Relaxed surfaces of SrGa2 (P6/mmm)

Miller indices refer to the conventional cell with roughly a = 4.3 Å, c = 4.8 Å. A slab's termination, or an adsorbate's site, needn't be the most stable one. Unless it was free, the lattice is the bulk crystal's, which may come from another functional.

A (0001) slab with Sr beyond the crystal's formula (Ga4Sr3), relaxed in r2SCAN:
7
Lattice="4.3134 0 0 -2.1567 3.7355 0 0 0 24.9595" pbc="T T F"
Sr 0 0 7.968
Ga 2.157 1.245 10.117
Ga 0 2.49 10.117
Sr 0 0 12.48
Ga 2.157 1.245 14.843
Ga 0 2.49 14.843
Sr 0 0 16.991
